Relaxed structures: P63/mcm Hf5Al3N(10-10) on Pnma CoB(210)

2 cells of Hf5Al3N(10-10) on 3 of CoB(210), with [1-210] along [1-20]; the film is strained by +3.4% and −1.1% in the plane and −0.6% along its normal. The learned potential PET-MAD placed the film on the substrate, for up to three pairs of terminations. DFT then relaxed up to 6 Å on each side of the interface, with the rest of the substrate held and the rest of the film rigid, and the same atoms of each slab alone.

The interface (24 Al, 72 B, 72 Co, 40 Hf and 8 N atoms), relaxed in r2SCAN+rVV10:
216
Lattice="0 7.941 0 -11.6399 0 0 0 0 38.4" pbc="T T F"
B -10.227 2.435 7.003
B -6.347 2.435 7.003
B -2.467 2.435 7.003
B -11.115 6.405 7.004
B -7.235 6.405 7.004
B -3.355 6.405 7.004
Co -10.224 0.378 7.221
Co -6.344 0.378 7.221
Co -2.464 0.378 7.221
Co -11.117 4.349 7.219
Co -7.237 4.349 7.219
Co -3.357 4.349 7.219
Co -8.257 1.994 7.538
Co -4.377 1.994 7.538
Co -0.497 1.994 7.538
B -9.198 3.846 7.482
B -5.318 3.846 7.482
B -1.438 3.846 7.482
Co -9.202 5.965 7.537
Co -5.322 5.965 7.537
Co -1.442 5.965 7.537
B -8.263 7.818 7.482
B -4.383 7.818 7.482
B -0.503 7.818 7.482
B -11.171 0.764 8.894
B -7.291 0.764 8.894
B -3.411 0.764 8.894
B -10.17 4.734 8.892
B -6.29 4.734 8.892
B -2.41 4.734 8.892
Co -10.19 2.655 9.059
Co -6.31 2.655 9.059
Co -2.43 2.655 9.059
Co -11.15 6.626 9.059
Co -7.27 6.626 9.059
Co -3.39 6.626 9.059
Co -9.2 0.284 9.485
Co -5.32 0.284 9.485
Co -1.44 0.284 9.485
Co -8.26 4.254 9.485
Co -4.38 4.254 9.485
Co -0.5 4.254 9.485
B -8.247 2.159 9.585
B -4.367 2.159 9.585
B -0.487 2.159 9.585
B -9.214 6.129 9.584
B -5.334 6.129 9.584
B -1.454 6.129 9.584
B -11.159 3.077 10.85
B -7.279 3.077 10.85
B -3.399 3.077 10.85
B -10.181 7.047 10.85
B -6.301 7.047 10.85
B -2.421 7.047 10.85
Co -11.152 0.973 10.988
Co -7.272 0.973 10.988
Co -3.393 0.973 10.988
Co -10.186 4.943 10.988
Co -6.306 4.943 10.988
Co -2.426 4.943 10.988
Co -9.206 2.596 11.405
Co -5.326 2.596 11.405
Co -1.446 2.596 11.405
Co -8.254 6.566 11.405
Co -4.374 6.566 11.405
Co -0.494 6.566 11.405
B -9.213 0.478 11.563
B -5.333 0.478 11.563
B -1.453 0.478 11.563
B -8.247 4.449 11.563
B -4.367 4.449 11.563
B -0.487 4.449 11.563
B -10.187 1.429 12.794
B -6.307 1.429 12.794
B -2.427 1.429 12.794
B -11.153 5.4 12.794
B -7.273 5.4 12.794
B -3.393 5.4 12.794
Co -11.146 3.282 12.952
Co -7.266 3.282 12.952
Co -3.386 3.282 12.952
Co -10.194 7.252 12.952
Co -6.314 7.252 12.952
Co -2.434 7.252 12.952
Co -8.27 0.97 13.339
Co -4.37 0.962 13.354
Co -0.494 0.964 13.366
Co -9.221 4.916 13.37
Co -5.32 4.906 13.354
Co -1.437 4.915 13.378
B -9.207 2.819 13.536
B -5.321 2.813 13.533
B -1.456 2.812 13.521
B -8.256 6.774 13.488
B -4.359 6.774 13.502
B -0.471 6.776 13.495
B -11.147 7.735 14.736
B -7.278 7.737 14.669
B -3.375 7.732 14.718
B -6.296 3.739 14.786
B -2.435 3.745 14.789
B -10.188 3.754 14.78
Co -10.182 1.652 14.933
Co -6.331 1.666 14.884
Co -2.418 1.663 14.93
Co -7.244 5.592 14.854
Co -3.381 5.58 14.895
Co -11.165 5.6 14.956
Co -0.477 3.306 15.349
Co -9.225 7.239 15.273
Co -5.289 7.246 15.282
Co -1.433 7.234 15.257
B -8.259 1.216 15.443
B -4.306 1.184 15.447
Co -8.279 3.299 15.442
Co -4.359 3.251 15.405
B -0.501 1.179 15.49
B -9.279 5.119 15.496
B -5.34 5.11 15.456
B -1.449 5.109 15.516
B -11.127 2.138 16.684
B -6.32 6.031 16.742
B -2.439 6.061 16.691
Co -7.267 7.926 16.67
B -7.244 2.064 16.81
Co -11.15 0.018 16.904
B -10.222 6.078 16.866
Co -3.356 7.897 16.864
B -3.409 2.113 16.958
Co -6.271 3.93 16.951
Co -2.427 3.941 16.978
Co -8.231 5.681 17.047
Co -5.292 1.431 17.165
Co -10.175 3.934 17.229
Co -4.427 5.647 17.186
B -1.437 7.479 17.18
Co -1.451 1.648 17.332
B -5.397 7.402 17.334
B -9.11 7.483 17.289
Co -9.152 1.587 17.393
Co -0.511 5.67 17.421
B -0.536 3.521 17.468
B -8.146 3.434 17.644
B -4.396 3.543 17.777
Al -11.24 2.001 18.83
Al -2.766 5.421 18.828
Al -6.174 2.347 18.928
Al -8.829 5.111 19.038
Hf -7.335 7.693 19.196
Hf -10.239 7.455 19.4
Hf -4.368 7.771 19.426
Hf -1.425 7.834 19.447
Hf -5.563 4.79 19.791
Hf -3.082 2.775 19.864
Hf -0.086 4.604 19.969
Hf -8.784 2.7 20.152
N -4.431 3.746 21.535
N -1.518 3.673 21.533
Al -8.73 0.387 21.626
Hf -0.1 1.905 21.603
Hf -5.902 1.958 21.575
N -10.269 3.661 21.643
Hf -8.789 5.42 21.645
Hf -2.925 5.511 21.563
Al -5.943 6.951 21.583
Al -2.956 0.529 21.668
N -7.402 3.656 21.709
Al -0.063 6.885 21.672
Hf -2.99 2.837 23.109
Hf -5.888 4.593 23.101
Hf -8.841 2.732 23.217
Hf -0.071 4.57 23.158
Hf -10.247 7.654 23.921
Hf -7.337 7.652 23.918
Hf -4.427 7.654 23.921
Hf -1.517 7.652 23.918
Al -5.884 2.076 24.415
Al -0.064 2.076 24.415
Al -8.793 5.288 24.415
Al -2.973 5.288 24.415
Al -8.792 1.317 25.729
Al -2.972 1.317 25.729
Al -5.883 6.047 25.729
Al -0.063 6.047 25.729
Hf -10.248 3.683 26.223
Hf -7.337 3.682 26.225
Hf -4.428 3.683 26.223
Hf -1.517 3.682 26.225
Hf -5.879 0.603 26.953
Hf -0.059 0.603 26.953
Hf -8.789 6.763 26.953
Hf -2.969 6.763 26.953
Hf -8.787 1.507 28.549
Hf -2.967 1.507 28.549
Al -5.875 2.92 28.511
Al -0.056 2.92 28.511
Al -8.798 4.441 28.51
Al -2.978 4.441 28.51
Hf -5.881 5.854 28.549
Hf -0.061 5.854 28.549
N -10.248 7.651 28.522
N -7.337 7.652 28.52
N -4.428 7.651 28.522
N -1.517 7.652 28.52
Hf -5.882 0.617 30.045
Hf -0.062 0.617 30.045
Hf -8.794 6.745 30.047
Hf -2.974 6.745 30.047
Hf -10.249 3.691 30.811
Hf -7.339 3.676 30.799
Hf -4.429 3.691 30.811
Hf -1.519 3.676 30.799
Al -8.801 1.279 31.437
Al -2.981 1.279 31.437
Al -5.893 6.087 31.439
Al -0.073 6.087 31.439

The strained slab of P63/mcm Hf5Al3N(10-10) alone (24 Al, 40 Hf and 8 N atoms), relaxed in r2SCAN+rVV10:
72
Lattice="0 7.941 0 -11.6399 0 0 0 0 25.92" pbc="T T F"
Al -5.854 2.084 6.617
Al -0.04 2.084 6.617
Al -8.761 5.297 6.619
Al -2.944 5.295 6.617
Hf -10.215 7.662 7.247
Hf -4.395 7.66 7.249
Hf -7.305 7.662 7.252
Hf -1.487 7.659 7.252
Hf -8.754 2.778 7.961
Hf -2.936 2.777 7.961
Hf -5.845 4.601 7.961
Hf -0.025 4.601 7.962
Al -8.762 0.479 9.522
Al -2.942 0.479 9.523
Hf -5.849 1.888 9.49
Hf -0.028 1.888 9.49
N -10.214 3.689 9.478
N -7.304 3.69 9.478
N -4.394 3.689 9.478
N -1.484 3.69 9.478
Hf -8.758 5.491 9.491
Hf -2.938 5.491 9.49
Al -5.848 6.9 9.522
Al -0.027 6.9 9.522
Hf -8.758 2.794 11.069
Hf -2.938 2.794 11.069
Hf -5.848 4.585 11.069
Hf -0.029 4.585 11.069
Hf -10.215 7.661 11.81
Hf -7.305 7.659 11.807
Hf -4.395 7.661 11.81
Hf -1.485 7.659 11.807
Al -5.851 2.084 12.305
Al -0.031 2.084 12.305
Al -8.761 5.295 12.305
Al -2.941 5.295 12.305
Al -8.759 1.325 13.618
Al -2.939 1.325 13.618
Al -5.851 6.054 13.618
Al -0.031 6.054 13.618
Hf -10.215 3.69 14.113
Hf -7.305 3.689 14.114
Hf -4.395 3.69 14.113
Hf -1.485 3.689 14.114
Hf -5.847 0.61 14.842
Hf -0.027 0.61 14.842
Hf -8.757 6.77 14.842
Hf -2.937 6.77 14.842
Hf -8.755 1.514 16.439
Hf -2.935 1.514 16.439
Al -5.843 2.927 16.4
Al -0.023 2.927 16.4
Al -8.765 4.448 16.399
Al -2.945 4.448 16.399
Hf -5.848 5.861 16.438
Hf -0.028 5.861 16.438
N -10.215 7.659 16.412
N -7.305 7.659 16.409
N -4.395 7.659 16.412
N -1.485 7.659 16.409
Hf -5.849 0.624 17.935
Hf -0.029 0.624 17.935
Hf -8.761 6.752 17.937
Hf -2.941 6.752 17.937
Hf -10.217 3.699 18.701
Hf -7.307 3.683 18.689
Hf -4.397 3.699 18.701
Hf -1.487 3.683 18.689
Al -8.768 1.286 19.326
Al -2.948 1.286 19.326
Al -5.86 6.094 19.329
Al -0.04 6.094 19.329
